Relaxed structures: Rh(001) on HfGeO4(001) (scheelite structure)

The metal film is strained to fit the substrate, and the learned potential PET-MAD placed it. DFT then relaxed the substrate's upper half and the film's two nearest planes, with the rest of the film rigid.

The interface (16 Ge, 16 Hf, 64 O and 52 Rh atoms), relaxed in r2SCAN+rVV10:
148
Lattice="9.6913 0 0 0 9.6913 0 0 0 28.3762" pbc="T T F"
O 1.046 1.183 5.5
O 5.892 1.183 5.5
O 3.799 3.662 5.5
O 8.645 3.662 5.5
O 1.046 6.029 5.5
O 5.892 6.029 5.5
O 3.799 8.507 5.5
O 8.645 8.507 5.5
Ge 0 2.422 6.219
Ge 4.846 2.422 6.219
Ge 0 7.268 6.219
Ge 4.846 7.268 6.219
Hf 2.423 0 6.467
Hf 7.269 0 6.467
Hf 2.423 4.845 6.467
Hf 7.269 4.845 6.467
O 3.605 1.541 7.172
O 8.451 1.541 7.172
O 1.24 3.304 7.172
O 6.086 3.304 7.172
O 3.605 6.387 7.172
O 8.451 6.387 7.172
O 1.24 8.149 7.172
O 6.086 8.149 7.172
O 1.325 0.839 8.188
O 6.171 0.839 8.188
O 3.52 4.006 8.188
O 8.366 4.006 8.188
O 1.325 5.685 8.188
O 6.171 5.685 8.188
O 3.52 8.852 8.188
O 8.366 8.852 8.188
Ge 0 0 9.004
Ge 4.846 0 9.004
Hf 2.423 2.423 9.004
Hf 7.268 2.423 9.004
Ge 0 4.846 9.004
Ge 4.846 4.846 9.004
Hf 2.423 7.268 9.004
Hf 7.268 7.268 9.004
O 4.01 1.3 9.865
O 8.855 1.3 9.865
O 0.836 3.546 9.866
O 5.682 3.546 9.866
O 4.01 6.145 9.865
O 8.855 6.145 9.865
O 0.836 8.392 9.866
O 5.682 8.392 9.866
O 1.603 1.328 10.838
O 6.421 1.3 10.784
O 3.245 3.515 10.814
O 8.137 3.554 10.754
O 6.414 6.142 10.763
O 1.593 6.161 10.834
O 3.248 8.348 10.815
O 8.133 8.395 10.759
Ge 7.284 0.002 11.61
Hf 0.021 2.476 11.644
Ge 7.267 4.841 11.595
Hf 0.031 7.341 11.645
Hf 4.812 2.376 11.673
Ge 2.436 4.843 11.668
Hf 4.819 7.204 11.658
Ge 2.443 9.686 11.654
O 8.571 0.906 12.444
O 8.537 5.761 12.442
O 3.808 0.732 12.462
O 6.034 3.909 12.456
O 1.121 4.042 12.522
O 3.806 5.582 12.466
O 6.034 8.747 12.451
O 1.101 8.924 12.481
O 6.006 1.498 13.413
O 8.55 3.303 13.35
O 6.012 6.328 13.376
O 8.582 8.177 13.359
O 3.74 3.134 13.581
O 1.294 6.436 13.646
O 3.655 8.031 13.624
O 1.263 1.681 13.745
Hf 9.661 4.976 14.118
Ge 7.298 7.26 14.139
Hf 0.015 0.156 14.185
Ge 7.295 2.406 14.205
Hf 4.917 4.678 14.181
Hf 4.903 9.526 14.16
Ge 2.453 7.248 14.829
Ge 2.585 2.36 14.924
O 8.148 1.164 15.109
O 3.661 5.813 15.13
O 8.198 6.083 15.083
O 6.4 8.446 15.073
O 3.579 0.834 15.18
O 6.425 3.614 15.155
O 1.172 8.64 15.153
O 0.257 3.897 15.685
Rh 3.167 3.592 17.041
Rh 4.626 5.858 17.019
Rh 0.217 8.844 17.032
Rh 7.652 0.655 17.112
Rh 6.883 4.383 17.125
Rh 0.985 5.176 17.11
Rh 8.413 6.626 17.123
Rh 6.14 8.103 17.111
Rh 3.922 9.591 17.058
Rh 1.641 1.395 17.208
Rh 5.411 2.128 17.168
Rh 9.122 2.853 17.188
Rh 2.444 7.357 17.237
Rh 6.476 6.235 18.929
Rh 8.048 8.466 18.941
Rh 5.802 0.289 18.975
Rh 9.512 0.998 18.997
Rh 3.559 1.779 18.974
Rh 7.269 2.518 18.992
Rh 1.31 3.248 19.013
Rh 5.011 4.02 18.972
Rh 8.726 4.752 19.001
Rh 2.784 5.474 18.986
Rh 0.536 6.946 18.989
Rh 4.316 7.791 18.963
Rh 2.052 9.231 19.008
Rh 7.641 0.649 20.867
Rh 1.677 1.394 20.867
Rh 5.405 2.14 20.867
Rh 9.132 2.885 20.867
Rh 3.168 3.631 20.867
Rh 6.896 4.376 20.867
Rh 0.932 5.122 20.867
Rh 4.659 5.867 20.867
Rh 8.387 6.613 20.867
Rh 2.423 7.358 20.867
Rh 6.15 8.104 20.867
Rh 0.186 8.849 20.867
Rh 3.914 9.595 20.867
Rh 5.778 0.276 22.761
Rh 9.505 1.022 22.761
Rh 3.541 1.767 22.761
Rh 7.269 2.512 22.761
Rh 1.305 3.258 22.761
Rh 5.032 4.003 22.761
Rh 8.76 4.749 22.761
Rh 2.796 5.494 22.761
Rh 6.523 6.24 22.761
Rh 0.559 6.985 22.761
Rh 4.287 7.731 22.761
Rh 8.014 8.476 22.761
Rh 2.05 9.222 22.761

The substrate's slab alone (16 Ge, 16 Hf and 64 O atoms), relaxed in r2SCAN+rVV10:
96
Lattice="9.6913 0 0 0 9.6913 0 0 0 28.3762" pbc="T T F"
O 1.046 1.183 5.5
O 5.892 1.183 5.5
O 3.799 3.662 5.5
O 8.645 3.662 5.5
O 1.046 6.029 5.5
O 5.892 6.029 5.5
O 3.799 8.507 5.5
O 8.645 8.507 5.5
Ge 0 2.422 6.219
Ge 4.846 2.422 6.219
Ge 0 7.268 6.219
Ge 4.846 7.268 6.219
Hf 2.423 0 6.467
Hf 7.269 0 6.467
Hf 2.423 4.845 6.467
Hf 7.269 4.845 6.467
O 3.605 1.541 7.172
O 8.451 1.541 7.172
O 1.24 3.304 7.172
O 6.086 3.304 7.172
O 3.605 6.387 7.172
O 8.451 6.387 7.172
O 1.24 8.149 7.172
O 6.086 8.149 7.172
O 1.325 0.839 8.188
O 6.171 0.839 8.188
O 3.52 4.006 8.188
O 8.366 4.006 8.188
O 1.325 5.685 8.188
O 6.171 5.685 8.188
O 3.52 8.852 8.188
O 8.366 8.852 8.188
Ge 0 0 9.004
Ge 4.846 0 9.004
Hf 2.423 2.423 9.004
Hf 7.268 2.423 9.004
Ge 0 4.846 9.004
Ge 4.846 4.846 9.004
Hf 2.423 7.268 9.004
Hf 7.268 7.268 9.004
O 4.01 1.3 9.865
O 8.855 1.3 9.865
O 0.836 3.546 9.866
O 5.682 3.546 9.866
O 4.01 6.145 9.865
O 8.855 6.145 9.865
O 0.836 8.392 9.866
O 5.682 8.392 9.866
O 1.587 1.314 10.798
O 6.432 1.314 10.798
O 3.259 3.531 10.798
O 8.104 3.531 10.798
O 1.587 6.16 10.798
O 6.432 6.16 10.798
O 3.259 8.377 10.798
O 8.104 8.377 10.798
Ge 2.422 -0.001 11.643
Ge 7.268 -0.001 11.643
Hf -0.001 2.422 11.646
Hf 4.845 2.422 11.646
Ge 2.422 4.845 11.643
Ge 7.268 4.845 11.643
Hf -0.001 7.268 11.646
Hf 4.845 7.268 11.646
O 3.75 0.838 12.457
O 8.596 0.838 12.457
O 1.095 4.007 12.457
O 5.94 4.007 12.457
O 3.75 5.683 12.457
O 8.596 5.683 12.457
O 1.095 8.853 12.457
O 5.94 8.853 12.457
O 1.182 1.541 13.481
O 6.027 1.541 13.481
O 3.663 3.304 13.481
O 8.508 3.304 13.481
O 1.182 6.387 13.481
O 6.027 6.387 13.481
O 3.663 8.149 13.481
O 8.508 8.149 13.481
Hf -0.001 -0.001 14.184
Hf 4.845 -0.001 14.184
Hf -0.001 4.845 14.184
Hf 4.845 4.845 14.184
Ge 2.422 2.422 14.432
Ge 7.268 2.422 14.432
Ge 2.422 7.268 14.432
Ge 7.268 7.268 14.432
O 3.468 1.182 15.149
O 8.314 1.182 15.149
O 1.376 3.663 15.15
O 6.222 3.663 15.15
O 3.468 6.027 15.149
O 8.314 6.027 15.149
O 1.376 8.508 15.15
O 6.222 8.508 15.15

The strained film alone (52 Rh atoms), relaxed in r2SCAN+rVV10:
52
Lattice="9.6913 0 0 0 9.6913 0 0 0 28.3762" pbc="T T F"
Rh 4.377 0.085 17.475
Rh 8.105 0.831 17.475
Rh 2.141 1.576 17.475
Rh 5.868 2.322 17.475
Rh 9.596 3.067 17.475
Rh 3.632 3.813 17.475
Rh 7.359 4.558 17.475
Rh 1.395 5.304 17.475
Rh 5.123 6.049 17.475
Rh 8.85 6.795 17.475
Rh 2.886 7.54 17.475
Rh 6.614 8.286 17.475
Rh 0.65 9.031 17.475
Rh 6.239 0.458 19.292
Rh 0.275 1.204 19.292
Rh 4.002 1.949 19.292
Rh 7.729 2.695 19.292
Rh 1.766 3.44 19.292
Rh 5.493 4.186 19.292
Rh 9.22 4.931 19.292
Rh 3.257 5.677 19.292
Rh 6.984 6.422 19.292
Rh 1.02 7.168 19.292
Rh 4.747 7.913 19.292
Rh 8.475 8.659 19.292
Rh 2.511 9.404 19.292
Rh 4.375 0.086 21.18
Rh 8.102 0.832 21.18
Rh 2.138 1.577 21.18
Rh 5.866 2.323 21.18
Rh 9.593 3.068 21.18
Rh 3.629 3.814 21.18
Rh 7.356 4.559 21.18
Rh 1.393 5.305 21.18
Rh 5.12 6.05 21.18
Rh 8.848 6.796 21.18
Rh 2.884 7.541 21.18
Rh 6.611 8.287 21.18
Rh 0.647 9.032 21.18
Rh 6.238 0.459 23.074
Rh 0.275 1.204 23.074
Rh 4.002 1.95 23.074
Rh 7.729 2.695 23.074
Rh 1.765 3.441 23.074
Rh 5.493 4.186 23.074
Rh 9.22 4.932 23.074
Rh 3.256 5.677 23.074
Rh 6.984 6.423 23.074
Rh 1.02 7.168 23.074
Rh 4.747 7.914 23.074
Rh 8.475 8.659 23.074
Rh 2.511 9.405 23.074
